Relaxed structures: KNaZn3O4

One point defect at a time was put into KNaZn3O4: O vacancy (next to 1 Na and 3 Zn); O vacancy (next to 2 Na and 2 Zn); Zn vacancy (site 3 of 3). The perfect cell has 27 atoms. Its lattice was held, and the atoms relaxed.

KNaZn3O4 (Cm), relaxed in r2SCAN+D4:
{"group": "Cm", "cell": {"a": 11.767, "b": 3.356, "c": 8.317, "beta": 133.48}, "sites": [["K", "2a", 0.498, 0.5, 0.9978], ["Na", "2a", 0.3736, 0, 0.5439], ["O", "2a", 0.1219, 0.5, 0.856], ["O", "2a", 0.2173, 0, 0.6254], ["O", "2a", 0.228, 0.5, 0.3206], ["O", "2a", 0.4024, 0, 0.1886], ["Zn", "2a", 0.1333, 0.5, 0.4429], ["Zn", "2a", 0.1902, 0, 0.8265], ["Zn", "2a", 0.3101, 0.5, 0.19]]}

A neutral O vacancy (next to 1 Na and 3 Zn) in KNaZn3O4 (Cm), 27-atom cell, relaxed in r2SCAN:
26
Lattice="5.8996 -5.0519 -0.0001 -5.8996 -5.0519 0.0001 -0.1668 -5.0519 -6.0532" pbc="T T T"
O -2.521 -10.182 -5.156
O -2.521 -6.657 -5.156
Zn 2.525 -9.908 -5.004
Zn -3.429 -8.42 -5.049
Zn 2.525 -6.932 -5.004
O -4.945 -8.42 -3.87
O 1.016 -10.071 -3.802
O 1.016 -6.768 -3.802
Na 4.581 -8.42 -3.288
Na -1.362 -10.069 -3.238
Na -1.362 -6.77 -3.238
Zn -4.934 -6.741 -2.749
Zn 0.966 -5.047 -2.749
Zn 0.951 -8.42 -2.647
O 5.056 -6.74 -1.953
O -0.844 -5.047 -1.953
O -0.852 -8.42 -1.811
O -3.649 -6.755 -1.228
O 2.25 -5.033 -1.228
O 2.279 -8.42 -1.141
Zn 3.347 -6.695 -1.13
Zn -2.553 -5.093 -1.13
Zn -2.543 -8.42 -0.928
K 0.155 -6.644 -0.013
K -5.745 -5.144 -0.013
K -0.019 -3.368 -0.025

A neutral O vacancy (next to 1 Na and 3 Zn) in KNaZn3O4 (Cm), 27-atom cell, relaxed in PBEsol:
26
Lattice="5.8966 -5.0361 0.0023 -5.8966 -5.0361 -0.0023 -0.1692 -5.0361 -6.0635" pbc="T T T"
O -2.515 -10.149 -5.169
O -2.515 -6.638 -5.169
Zn -3.435 -8.394 -5.061
Zn 2.51 -9.884 -5.02
Zn 2.51 -6.903 -5.02
O -4.945 -8.394 -3.877
O 1.016 -10.039 -3.805
O 1.016 -6.748 -3.805
Na 4.559 -8.394 -3.294
Na -1.371 -10.037 -3.241
Na -1.371 -6.75 -3.241
Zn -4.929 -6.721 -2.754
Zn 0.967 -5.03 -2.752
Zn 0.956 -8.394 -2.65
O 5.061 -6.72 -1.945
O -0.836 -5.03 -1.948
O -0.844 -8.394 -1.799
O -3.649 -6.732 -1.228
O 2.248 -5.019 -1.226
O 2.278 -8.394 -1.142
Zn 3.351 -6.675 -1.128
Zn -2.545 -5.076 -1.13
Zn -2.537 -8.394 -0.921
K 0.152 -6.627 -0.027
K -5.745 -5.124 -0.029
K -0.02 -3.357 -0.042

A neutral O vacancy (next to 1 Na and 3 Zn) in KNaZn3O4 (Cm), 27-atom cell, relaxed in r2SCAN+D4:
26
Lattice="5.8836 -5.0339 -0.003 -5.8836 -5.0339 0.003 -0.1634 -5.0339 -6.0349" pbc="T T T"
O -2.506 -10.15 -5.136
O -2.506 -6.63 -5.136
Zn 2.525 -9.865 -4.987
Zn -3.414 -8.39 -5.03
Zn 2.525 -6.914 -4.987
O -4.936 -8.39 -3.865
O 1.01 -10.035 -3.797
O 1.01 -6.745 -3.797
Na 4.567 -8.39 -3.285
Na -1.355 -10.032 -3.228
Na -1.355 -6.747 -3.228
Zn -4.92 -6.717 -2.741
Zn 0.963 -5.028 -2.744
Zn 0.95 -8.39 -2.64
O 5.043 -6.717 -1.95
O -0.841 -5.028 -1.947
O -0.847 -8.39 -1.802
O -3.642 -6.732 -1.222
O 2.241 -5.014 -1.225
O 2.271 -8.39 -1.137
Zn 3.338 -6.67 -1.129
Zn -2.546 -5.076 -1.126
Zn -2.535 -8.39 -0.924
K 0.155 -6.619 -0.008
K -5.729 -5.127 -0.005
K -0.019 -3.356 -0.021

A neutral O vacancy (next to 2 Na and 2 Zn) in KNaZn3O4 (Cm), 27-atom cell, relaxed in r2SCAN:
26
Lattice="5.8996 -5.0519 -0.0001 -5.8996 -5.0519 0.0001 -0.1668 -5.0519 -6.0532" pbc="T T T"
K -0.114 -8.431 -5.976
K -0.114 -5.041 -5.976
O -2.409 -6.736 -5.263
O -2.443 -10.114 -5.172
O 3.457 -8.409 -5.172
Zn 2.488 -10.118 -5.079
Zn -3.412 -8.405 -5.078
Zn 2.592 -6.736 -4.741
O 1.018 -10.096 -3.8
O -4.882 -8.427 -3.8
O 0.951 -6.736 -3.774
Na -1.271 -10.108 -3.294
Na 4.629 -8.416 -3.294
Na -1.332 -6.736 -3.285
Zn -4.717 -6.736 -2.848
Zn 0.953 -8.408 -2.639
Zn 0.953 -5.064 -2.639
O -0.882 -8.444 -1.936
O -0.882 -5.027 -1.936
Zn 3.381 -6.736 -1.314
O -3.694 -6.736 -1.235
O 2.149 -8.456 -1.07
Zn -2.599 -8.414 -1.126
Zn -2.599 -5.058 -1.126
O 2.149 -5.015 -1.07
K -0.013 -6.736 -0.021

A neutral O vacancy (next to 2 Na and 2 Zn) in KNaZn3O4 (Cm), 27-atom cell, relaxed in PBEsol:
26
Lattice="5.8966 -5.0361 0.0023 -5.8966 -5.0361 -0.0023 -0.1692 -5.0361 -6.0635" pbc="T T T"
K -6.016 -10.058 -6.004
K -0.119 -8.407 -6.002
O -2.403 -6.715 -5.282
O -2.433 -10.084 -5.183
O 3.463 -8.381 -5.181
Zn 2.485 -10.083 -5.082
Zn -3.412 -8.383 -5.084
Zn 2.582 -6.715 -4.75
O 1.013 -10.063 -3.809
O -4.883 -8.403 -3.812
O 0.942 -6.715 -3.785
Na -1.282 -10.089 -3.286
Na 4.614 -8.377 -3.284
Na -1.34 -6.715 -3.288
Zn -4.687 -6.715 -2.866
Zn 0.955 -8.382 -2.647
Zn 0.955 -5.048 -2.647
O -0.872 -8.424 -1.927
O -0.872 -5.006 -1.927
Zn 3.344 -6.715 -1.3
O -3.693 -6.715 -1.238
Zn -2.592 -8.387 -1.126
O 2.148 -8.432 -1.073
Zn -2.592 -5.043 -1.126
O 2.148 -4.998 -1.073
K -0.019 -6.715 -0.03

A neutral O vacancy (next to 2 Na and 2 Zn) in KNaZn3O4 (Cm), 27-atom cell, relaxed in r2SCAN+D4:
26
Lattice="5.8836 -5.0339 -0.003 -5.8836 -5.0339 0.003 -0.1634 -5.0339 -6.0349" pbc="T T T"
K -0.118 -8.414 -5.948
K -0.118 -5.01 -5.948
O -2.426 -10.071 -5.16
O 3.458 -8.387 -5.163
O -2.38 -6.712 -5.244
Zn 2.486 -10.09 -5.054
Zn -3.398 -8.367 -5.051
Zn 2.558 -6.712 -4.812
O 1.02 -10.068 -3.78
O -4.863 -8.39 -3.777
O 0.957 -6.712 -3.779
Na -1.273 -10.076 -3.286
Na 4.611 -8.381 -3.289
Na -1.32 -6.712 -3.281
Zn -4.759 -6.712 -2.783
Zn 0.957 -8.374 -2.64
Zn 0.957 -5.049 -2.64
O -0.877 -8.411 -1.935
O -0.877 -5.012 -1.935
Zn 3.405 -6.712 -1.3
O -3.697 -6.712 -1.182
Zn -2.591 -8.394 -1.13
O 2.153 -8.411 -1.074
Zn -2.591 -5.03 -1.13
O 2.153 -5.012 -1.074
K -0.009 -6.712 -0.019

A neutral Zn vacancy (site 3 of 3) in KNaZn3O4 (Cm), 27-atom cell, spin-polarized, relaxed in r2SCAN:
26
Lattice="5.8996 -5.0519 -0.0001 -5.8996 -5.0519 0.0001 -0.1668 -5.0519 -6.0532" pbc="T T T"
K -0.216 -8.392 -5.964
K -0.216 -5.08 -5.964
Zn 2.507 -10.171 -5.22
O -2.432 -10.118 -5.172
Zn -3.393 -8.352 -5.22
O 3.467 -8.405 -5.172
O -2.418 -6.736 -5.058
Zn 2.484 -6.736 -5.02
O 1.111 -10.099 -3.852
O -4.788 -8.424 -3.851
O 1.053 -6.736 -3.733
Na -1.268 -6.736 -3.228
Na -1.592 -10.211 -3.129
Na 4.308 -8.313 -3.129
Zn -4.75 -6.736 -2.819
Zn 0.988 -8.475 -2.683
Zn 0.988 -4.997 -2.683
O -0.847 -8.504 -1.951
O 5.319 -6.736 -1.956
O -0.847 -4.967 -1.951
O -3.56 -6.736 -1.207
O 2.107 -8.635 -1.101
Zn -2.554 -8.409 -1.137
Zn -2.554 -5.063 -1.137
O 2.107 -4.837 -1.101
K 0.076 -6.736 -0.013

A neutral Zn vacancy (site 3 of 3) in KNaZn3O4 (Cm), 27-atom cell, spin-polarized, relaxed in PBEsol:
26
Lattice="5.8966 -5.0361 0.0023 -5.8966 -5.0361 -0.0023 -0.1692 -5.0361 -6.0635" pbc="T T T"
K -0.22 -8.366 -6.007
K -0.22 -5.063 -6.007
O -2.428 -10.086 -5.176
Zn 2.502 -10.142 -5.234
O 3.468 -8.38 -5.173
Zn -3.394 -8.324 -5.236
O -2.397 -6.715 -5.142
Zn 2.48 -6.715 -5.009
O 1.125 -10.076 -3.844
O -4.771 -8.39 -3.846
O 1.053 -6.715 -3.73
Na -1.279 -6.715 -3.284
Na -1.578 -10.183 -3.108
Na 4.318 -8.283 -3.106
Zn -4.799 -6.715 -2.793
Zn 0.986 -8.452 -2.685
Zn 0.986 -4.978 -2.685
O -0.849 -8.428 -1.95
O 5.319 -6.715 -1.934
O -0.849 -5.002 -1.95
O -3.569 -6.715 -1.215
O 2.098 -8.626 -1.097
Zn -2.551 -8.372 -1.137
Zn -2.551 -5.058 -1.137
O 2.098 -4.804 -1.097
K 0.07 -6.715 -0.013

A neutral Zn vacancy (site 3 of 3) in KNaZn3O4 (Cm), 27-atom cell, spin-polarized, relaxed in r2SCAN+D4:
26
Lattice="5.8836 -5.0339 -0.003 -5.8836 -5.0339 0.003 -0.1634 -5.0339 -6.0349" pbc="T T T"
K -0.21 -8.368 -5.934
K -0.21 -5.056 -5.934
O -2.417 -10.081 -5.154
Zn 2.504 -10.14 -5.207
O 3.467 -8.376 -5.157
Zn -3.38 -8.318 -5.204
O -2.394 -6.712 -5.042
Zn 2.479 -6.712 -5.008
O 1.098 -10.066 -3.849
O -4.786 -8.392 -3.846
O 1.045 -6.712 -3.732
Na -1.263 -6.712 -3.211
Na -1.587 -10.176 -3.117
Na 4.297 -8.281 -3.12
Zn -4.748 -6.712 -2.806
Zn 0.986 -8.446 -2.682
Zn 0.986 -4.978 -2.682
O -0.84 -8.474 -1.942
O 5.3 -6.712 -1.937
O -0.84 -4.95 -1.942
O -3.553 -6.712 -1.208
O 2.105 -8.596 -1.103
Zn -2.545 -8.381 -1.135
Zn -2.545 -5.042 -1.135
O 2.105 -4.827 -1.103
K 0.078 -6.712 -0.01
